Relaxed structures from a DFT study of C on As's site at the Ga core of the 30° Shockley partial in GaAs (F-43m)

They can include metastable forms and reference structures, such as a clean host or a free molecule. Learned potentials proposed many of the starting structures, and made any amorphous part.

The defect in the dipole's cell (As287CGa288, charge +1), relaxed in r2SCAN:
576
Lattice="21.4436 -19.6645 0.9696 20.3312 19.6645 -0.8532 0 0 16.0337" pbc="T T T"
As 12.489 9.422 -0.363
Ga 28.727 10.215 -0.289
As 17.191 6.141 -0.183
As 24.153 6.121 -0.15
Ga 19.513 6.945 -0.151
Ga 26.462 6.932 -0.204
As 19.485 9.4 -0.167
As 26.427 9.385 -0.211
Ga 14.818 10.247 -0.244
Ga 21.802 10.208 -0.162
As 14.836 12.717 -0.229
Ga 24.113 13.477 -0.156
As 21.916 2.853 -0.066
Ga 17.259 3.688 -0.114
Ga 24.224 3.668 -0.092
As 21.803 12.665 -0.129
Ga 17.175 13.499 -0.145
As 24.135 15.933 -0.082
As 17.249 15.954 -0.055
Ga 19.573 16.784 -0.031
As 12.967 -0.455 0.143
Ga 15.213 0.417 0.056
Ga 22.035 0.399 0.052
Ga 26.87 -2.86 0.242
Ga 12.987 -2.918 0.288
As 29.294 -6.935 0.404
As 31.642 -3.589 0.397
Ga 10.731 -6.31 0.469
Ga 31.621 -6.061 0.499
As 10.757 -3.898 0.474
As 8.393 -7.014 0.592
Ga 6.099 -2.902 0.715
Ga 33.993 -2.792 0.861
As 6.135 -0.427 0.855
Ga 3.896 0.445 0.962
As 41.175 -0.413 1.076
Ga 38.863 0.413 1.116
As 34.149 -0.348 1.159
As 4.214 2.886 1.2
Ga 6.577 3.691 1.264
Ga 34.495 3.693 1.447
As 6.633 6.147 1.369
As 34.53 6.149 1.524
Ga 8.978 6.935 1.558
Ga 11.324 10.26 1.62
As 11.424 2.813 1.683
As 32.19 2.967 1.677
As 13.684 6.14 1.721
Ga 29.918 6.977 1.666
As 29.896 9.42 1.691
As 9.578 -0.622 1.765
Ga 13.74 3.682 1.8
Ga 27.693 3.668 1.85
As 27.627 6.125 1.791
Ga 16.01 6.961 1.803
As 15.99 9.422 1.776
As 22.96 9.39 1.84
Ga 18.319 10.221 1.832
Ga 25.271 10.199 1.802
As 25.261 12.653 1.83
As 18.432 2.863 1.915
As 25.391 2.851 1.915
Ga 20.747 3.673 1.925
As 20.678 6.127 1.863
Ga 22.993 6.936 1.854
As 18.331 12.679 1.864
Ga 20.651 13.492 1.883
Ga 23.019 16.777 1.949
As 30.037 -0.423 1.969
Ga 25.538 0.398 2.014
As 20.704 15.95 1.967
As 16.279 -0.412 2.117
As 23.23 -0.419 2.054
Ga 11.762 0.399 2.076
Ga 18.578 0.412 2.075
As 18.707 -16.792 2.19
Ga 21.021 -15.961 2.162
As 21.099 -13.506 2.249
As 21.046 -3.684 2.194
Ga 16.41 -2.867 2.22
Ga 23.362 -2.872 2.197
Ga 16.493 -12.685 2.303
Ga 23.42 -12.685 2.259
As 16.502 -10.23 2.334
As 23.447 -10.229 2.29
Ga 18.81 -9.411 2.29
Ga 25.773 -9.415 2.334
As 18.79 -6.955 2.275
As 25.766 -6.958 2.31
Ga 21.103 -6.139 2.26
As 14.117 -3.705 2.308
As 28.053 -3.684 2.291
Ga 30.377 -2.833 2.326
Ga 14.157 -6.161 2.353
Ga 28.093 -6.138 2.382
Ga 9.556 -3.012 2.406
Ga 32.182 0.614 2.354
As 30.446 -10.255 2.486
Ga 11.878 -9.448 2.468
As 11.863 -7.003 2.495
As 32.788 -6.931 2.538
Ga 7.235 -6.206 2.612
As 7.25 -3.759 2.666
Ga 7.485 0.416 2.745
Ga 35.127 -6.139 2.751
As 35.18 -3.683 2.846
Ga 37.533 -2.891 2.924
As 2.811 -0.421 2.963
Ga 0.519 0.422 3.015
As 37.77 -0.437 3.128
Ga 35.482 0.364 3.173
As 7.79 2.829 3.258
As 35.608 2.847 3.44
Ga 10.166 3.591 3.609
As 10.159 6.076 3.595
Ga 33.389 6.963 3.55
Ga 31.091 3.833 3.686
As 31.056 6.247 3.68
Ga 12.488 6.938 3.701
As 12.489 9.412 3.652
Ga 28.742 10.212 3.717
As 14.925 2.86 3.848
As 28.846 2.851 3.849
As 17.183 6.14 3.827
Ga 26.471 6.941 3.801
As 19.484 9.401 3.84
As 26.434 9.394 3.795
Ga 14.82 10.23 3.775
Ga 21.803 10.213 3.846
As 14.838 12.693 3.803
As 21.922 2.854 3.939
Ga 17.25 3.682 3.898
Ga 24.228 3.667 3.915
As 24.162 6.122 3.856
Ga 19.508 6.944 3.859
As 21.81 12.672 3.877
Ga 17.169 13.493 3.873
Ga 24.126 13.488 3.851
As 24.176 15.949 3.923
Ga 22.071 0.401 4.05
Ga 28.922 0.37 3.996
As 17.226 15.95 3.967
Ga 19.552 16.777 3.984
As 19.772 -0.415 4.069
As 26.633 -0.427 4.069
Ga 15.057 0.414 4.091
As 22.169 -16.783 4.163
Ga 17.566 -15.971 4.214
Ga 24.5 -15.952 4.177
As 17.579 -3.69 4.22
As 24.534 -3.692 4.226
Ga 19.882 -2.869 4.19
As 12.732 -0.434 4.199
As 17.636 -13.511 4.296
As 24.578 -13.497 4.267
Ga 19.945 -12.686 4.261
Ga 26.912 -12.683 4.332
As 19.965 -10.228 4.293
Ga 15.351 -9.421 4.35
Ga 22.281 -9.411 4.291
As 15.329 -6.97 4.341
As 22.266 -6.955 4.274
Ga 17.633 -6.145 4.281
Ga 24.589 -6.146 4.3
Ga 12.94 -2.885 4.301
Ga 26.856 -2.872 4.262
As 13.055 -10.26 4.434
As 26.948 -10.222 4.353
As 29.297 -6.933 4.413
As 31.658 -3.585 4.41
Ga 29.283 -9.405 4.463
Ga 10.673 -6.148 4.487
Ga 31.628 -6.066 4.507
As 10.638 -3.666 4.498
As 8.386 -7.002 4.6
Ga 6.166 -2.903 4.717
As 6.398 -0.436 4.814
Ga 34.036 -2.842 4.858
Ga 4.067 0.419 4.934
Ga 32.256 0.63 4.85
As 41.138 -0.422 5.118
Ga 38.848 0.416 5.189
As 4.237 2.875 5.197
As 34.394 -0.43 5.254
Ga 6.588 3.68 5.258
As 6.641 6.14 5.365
Ga 34.511 3.733 5.471
As 34.538 6.175 5.545
As 32.229 2.953 5.637
Ga 8.982 6.935 5.559
Ga 11.324 10.264 5.629
As 11.383 2.79 5.715
As 13.672 6.123 5.737
Ga 29.914 6.989 5.715
As 29.895 9.428 5.715
Ga 13.72 3.658 5.819
Ga 27.681 3.676 5.837
As 27.623 6.132 5.802
Ga 16.002 6.951 5.818
As 15.987 9.414 5.796
As 22.959 9.387 5.846
Ga 18.317 10.215 5.842
Ga 25.27 10.194 5.81
As 25.256 12.645 5.843
As 18.439 2.863 5.92
As 25.383 2.851 5.928
Ga 20.753 3.672 5.932
As 20.681 6.126 5.868
Ga 22.995 6.933 5.859
As 18.334 12.673 5.874
Ga 20.654 13.491 5.889
Ga 23.025 16.783 5.944
As 30.253 -0.359 5.965
Ga 18.598 0.411 6.047
As 20.709 15.949 5.968
As 16.305 -0.418 6.064
As 23.201 -0.423 6.085
Ga 25.496 0.396 6.063
As 18.704 -16.788 6.214
Ga 21.019 -15.956 6.179
As 21.043 -3.685 6.21
Ga 16.412 -2.873 6.213
Ga 23.358 -2.875 6.212
As 21.098 -13.501 6.26
Ga 16.504 -12.675 6.316
Ga 23.418 -12.676 6.27
As 16.505 -10.224 6.349
As 23.449 -10.22 6.299
Ga 18.813 -9.408 6.303
Ga 25.777 -9.405 6.346
As 18.789 -6.953 6.291
As 25.776 -6.947 6.319
Ga 14.163 -6.167 6.346
Ga 21.102 -6.14 6.273
As 14.12 -3.712 6.285
As 28.079 -3.661 6.298
Ga 30.409 -2.792 6.338
Ga 11.624 0.388 6.272
Ga 11.884 -9.462 6.441
As 11.868 -7.016 6.435
Ga 28.107 -6.122 6.391
As 30.448 -10.255 6.493
As 32.785 -6.927 6.553
Ga 7.229 -6.22 6.63
Ga 9.522 -3.009 6.622
As 7.224 -3.777 6.71
Ga 35.123 -6.139 6.779
As 35.165 -3.683 6.89
As 2.847 -0.413 6.914
Ga 7.345 0.437 6.942
Ga 37.514 -2.882 6.952
Ga 0.549 0.422 6.997
As 9.512 -0.614 7.25
As 37.705 -0.423 7.195
As 7.753 2.857 7.285
Ga 35.408 0.421 7.357
As 35.592 2.884 7.482
Ga 10.144 3.611 7.631
As 10.151 6.091 7.607
Ga 33.382 6.97 7.575
Ga 31.102 3.701 7.687
As 31.08 6.157 7.685
Ga 12.485 6.947 7.712
As 12.489 9.422 7.662
Ga 28.729 10.21 7.732
As 17.191 6.141 7.835
Ga 26.463 6.931 7.816
As 19.485 9.4 7.849
As 26.428 9.383 7.806
Ga 14.818 10.245 7.792
As 14.837 12.713 7.832
Ga 29.025 0.434 7.941
As 14.946 2.857 7.855
As 28.822 2.877 7.851
Ga 17.259 3.688 7.903
Ga 24.226 3.666 7.928
As 24.155 6.12 7.867
Ga 19.514 6.945 7.865
Ga 21.803 10.208 7.854
As 21.802 12.664 7.886
Ga 17.175 13.497 7.88
Ga 24.113 13.476 7.859
As 24.135 15.932 7.933
As 26.718 -0.412 8.05
As 21.918 2.852 7.952
As 17.244 15.952 7.97
Ga 19.57 16.782 7.991
As 19.731 -0.412 8.089
Ga 15.213 0.417 8.073
Ga 22.039 0.398 8.075
As 22.178 -16.783 8.169
Ga 17.566 -15.967 8.241
Ga 24.51 -15.953 8.177
As 17.562 -3.685 8.231
As 24.548 -3.682 8.234
Ga 19.869 -2.866 8.2
As 12.967 -0.456 8.159
As 17.637 -13.508 8.313
As 24.583 -13.498 8.268
Ga 19.947 -12.685 8.275
Ga 26.918 -12.691 8.334
As 19.97 -10.227 8.303
Ga 22.286 -9.408 8.302
As 22.275 -6.952 8.283
Ga 17.621 -6.141 8.293
Ga 24.597 -6.138 8.308
Ga 12.987 -2.919 8.304
Ga 26.874 -2.861 8.268
As 13.034 -10.239 8.45
As 26.95 -10.227 8.36
Ga 15.34 -9.42 8.363
As 15.314 -6.965 8.354
As 29.295 -6.932 8.424
As 31.641 -3.578 8.433
Ga 29.283 -9.404 8.47
Ga 10.731 -6.311 8.483
Ga 31.622 -6.055 8.52
As 10.757 -3.9 8.489
As 8.394 -7.017 8.61
Ga 6.098 -2.902 8.73
Ga 34.003 -2.804 8.901
As 6.134 -0.426 8.87
Ga 3.896 0.446 8.977
As 41.181 -0.416 9.125
Ga 38.871 0.41 9.208
As 4.215 2.888 9.215
Ga 6.577 3.694 9.28
As 34.222 -0.389 9.356
As 6.635 6.151 9.386
Ga 34.498 3.701 9.545
As 34.534 6.155 9.564
Ga 8.98 6.942 9.575
Ga 11.327 10.279 9.64
As 11.424 2.813 9.7
As 32.2 2.949 9.706
As 13.685 6.139 9.74
Ga 29.923 6.969 9.702
As 29.898 9.415 9.714
As 9.578 -0.622 9.777
Ga 13.74 3.681 9.817
As 27.628 6.126 9.813
Ga 16.012 6.957 9.823
As 15.995 9.416 9.802
Ga 25.271 10.199 9.818
As 25.262 12.652 9.846
As 18.433 2.862 9.931
As 25.392 2.851 9.938
Ga 20.748 3.672 9.943
Ga 27.693 3.67 9.881
As 20.679 6.126 9.879
Ga 22.993 6.935 9.871
As 22.96 9.39 9.855
Ga 18.321 10.219 9.85
As 18.335 12.676 9.884
Ga 20.655 13.489 9.9
As 30.074 -0.405 10.001
As 20.707 15.946 9.984
Ga 23.022 16.775 9.966
As 16.278 -0.413 10.133
As 23.24 -0.417 10.079
Ga 11.761 0.398 10.092
Ga 18.578 0.411 10.091
Ga 25.552 0.397 10.052
As 18.711 -16.792 10.231
Ga 21.026 -15.96 10.189
As 21.047 -3.682 10.212
Ga 16.41 -2.868 10.236
Ga 23.363 -2.871 10.217
As 21.102 -13.504 10.27
Ga 16.497 -12.683 10.333
Ga 23.423 -12.682 10.278
As 23.451 -10.225 10.309
Ga 18.811 -9.409 10.31
As 18.791 -6.954 10.293
As 25.773 -6.952 10.328
Ga 21.104 -6.138 10.278
As 14.116 -3.706 10.324
As 28.067 -3.671 10.312
As 16.504 -10.229 10.355
Ga 25.777 -9.408 10.353
Ga 14.157 -6.162 10.369
Ga 28.1 -6.125 10.404
Ga 9.556 -3.012 10.421
Ga 30.397 -2.815 10.386
Ga 32.222 0.61 10.437
As 30.45 -10.245 10.504
Ga 11.879 -9.449 10.482
As 11.863 -7.005 10.51
As 32.793 -6.907 10.562
Ga 7.235 -6.206 10.627
As 7.25 -3.759 10.681
Ga 35.118 -6.08 10.803
Ga 7.488 0.417 10.759
As 35.154 -3.609 10.942
Ga 37.521 -2.884 10.945
As 2.826 -0.423 10.984
Ga 0.54 0.422 11.046
As 37.706 -0.431 11.2
As 7.792 2.831 11.273
As 35.595 2.794 11.52
Ga 35.358 0.253 11.566
Ga 10.167 3.593 11.625
As 10.161 6.079 11.611
Ga 33.382 6.978 11.576
Ga 31.115 3.791 11.733
As 31.065 6.217 11.709
Ga 12.489 6.943 11.717
As 12.491 9.419 11.667
Ga 28.741 10.214 11.734
As 17.186 6.134 11.844
Ga 26.469 6.942 11.821
As 26.433 9.395 11.812
Ga 14.819 10.239 11.793
As 14.841 12.705 11.823
As 14.925 2.859 11.865
As 28.853 2.852 11.875
Ga 17.251 3.678 11.915
Ga 24.227 3.668 11.934
As 24.161 6.123 11.873
Ga 19.509 6.942 11.875
As 19.487 9.399 11.857
Ga 21.805 10.211 11.863
As 21.814 12.67 11.894
Ga 17.174 13.498 11.89
Ga 24.128 13.487 11.867
As 24.179 15.948 11.939
Ga 28.988 0.377 12.049
As 21.921 2.855 11.957
As 17.229 15.951 11.982
Ga 19.554 16.771 12
As 19.771 -0.414 12.086
As 26.679 -0.417 12.099
Ga 15.056 0.413 12.107
Ga 22.069 0.402 12.067
As 22.179 -16.782 12.186
Ga 24.508 -15.947 12.195
As 17.579 -3.689 12.237
As 24.538 -3.687 12.243
Ga 19.882 -2.868 12.206
As 12.73 -0.434 12.215
Ga 17.547 -15.994 12.256
As 17.632 -13.526 12.322
As 24.585 -13.491 12.285
Ga 19.94 -12.692 12.281
Ga 26.919 -12.672 12.349
As 19.964 -10.231 12.311
Ga 22.281 -9.411 12.308
As 22.268 -6.954 12.291
Ga 17.633 -6.143 12.299
Ga 24.592 -6.142 12.316
Ga 12.94 -2.885 12.316
Ga 26.862 -2.866 12.28
As 26.959 -10.209 12.37
Ga 15.35 -9.419 12.369
As 15.329 -6.967 12.358
As 29.324 -6.898 12.429
As 31.745 -3.486 12.433
As 13.051 -10.249 12.453
Ga 29.296 -9.377 12.479
Ga 10.672 -6.146 12.501
Ga 31.657 -5.982 12.521
As 10.636 -3.665 12.514
As 8.385 -7 12.617
Ga 6.168 -2.903 12.733
As 6.409 -0.437 12.83
Ga 32.568 0.489 12.911
Ga 34.127 -2.407 12.95
Ga 4.082 0.42 12.95
As 41.152 -0.43 13.137
C 34.365 -0.397 13.227
Ga 38.857 0.39 13.216
As 4.244 2.877 13.214
Ga 6.593 3.683 13.274
As 6.646 6.145 13.382
Ga 34.51 3.775 13.504
As 34.535 6.206 13.567
Ga 8.986 6.942 13.574
Ga 11.327 10.28 13.64
As 11.383 2.79 13.731
As 32.272 2.875 13.657
Ga 29.914 6.987 13.728
As 29.894 9.427 13.729
Ga 13.72 3.657 13.834
As 13.673 6.122 13.752
As 27.622 6.133 13.819
Ga 16.004 6.947 13.832
As 15.991 9.409 13.805
Ga 25.27 10.195 13.828
As 18.438 2.862 13.937
As 25.383 2.851 13.945
Ga 20.751 3.672 13.949
Ga 27.682 3.676 13.857
As 20.68 6.126 13.886
Ga 22.994 6.934 13.876
As 22.959 9.388 13.864
Ga 18.319 10.214 13.857
As 25.256 12.646 13.86
As 18.338 12.672 13.889
Ga 20.658 13.488 13.906
As 30.368 -0.338 13.992
As 20.714 15.946 13.984
Ga 23.029 16.781 13.96
As 16.303 -0.418 14.08
As 23.204 -0.421 14.098
Ga 18.596 0.411 14.063
Ga 25.501 0.396 14.073
As 18.716 -16.807 14.236
Ga 21.021 -15.957 14.197
As 21.043 -3.684 14.226
Ga 16.412 -2.872 14.229
Ga 23.357 -2.873 14.227
As 21.099 -13.502 14.278
Ga 16.504 -12.668 14.336
Ga 23.419 -12.674 14.287
As 23.451 -10.219 14.316
Ga 18.813 -9.405 14.32
As 18.79 -6.951 14.307
As 25.781 -6.944 14.334
Ga 21.103 -6.138 14.29
As 14.119 -3.71 14.302
As 28.085 -3.656 14.312
Ga 30.41 -2.774 14.332
Ga 11.624 0.388 14.29
As 16.507 -10.218 14.367
Ga 25.779 -9.402 14.361
Ga 14.162 -6.165 14.363
Ga 28.112 -6.115 14.403
As 30.452 -10.245 14.507
Ga 11.879 -9.452 14.458
As 11.866 -7.008 14.452
As 32.787 -6.906 14.559
Ga 7.229 -6.218 14.646
Ga 9.523 -3.009 14.639
As 7.224 -3.776 14.727
Ga 35.109 -6.077 14.764
As 35.166 -3.605 14.875
As 2.863 -0.416 14.927
Ga 35.198 0.275 14.95
Ga 37.525 -2.86 14.965
Ga 0.569 0.421 15.004
Ga 7.347 0.438 14.961
As 37.612 -0.404 15.167
As 9.513 -0.615 15.271
As 7.754 2.858 15.302
As 35.569 2.778 15.443
Ga 10.145 3.612 15.647
As 10.152 6.091 15.622
Ga 33.372 6.989 15.588
Ga 31.118 3.687 15.669
As 31.079 6.15 15.691
Ga 12.485 6.947 15.724
Ga 29.041 0.421 15.922
As 14.946 2.857 15.872
As 28.831 2.87 15.861
As 19.729 -0.412 16.104
As 26.724 -0.411 16.054
As 22.186 -16.784 16.183
Ga 17.524 -16 16.236
Ga 24.514 -15.953 16.193
As 17.562 -3.684 16.248
As 24.546 -3.684 16.248
Ga 19.869 -2.866 16.216
As 17.626 -13.53 16.323
As 24.584 -13.499 16.284
Ga 19.935 -12.696 16.289
Ga 26.919 -12.691 16.35
As 19.965 -10.235 16.318
Ga 22.282 -9.412 16.317
As 22.273 -6.955 16.298
Ga 17.621 -6.14 16.309
Ga 24.596 -6.14 16.322
As 26.95 -10.228 16.375
Ga 15.339 -9.416 16.378
As 15.314 -6.961 16.37
As 13.029 -10.225 16.466
Ga 29.283 -9.406 16.486
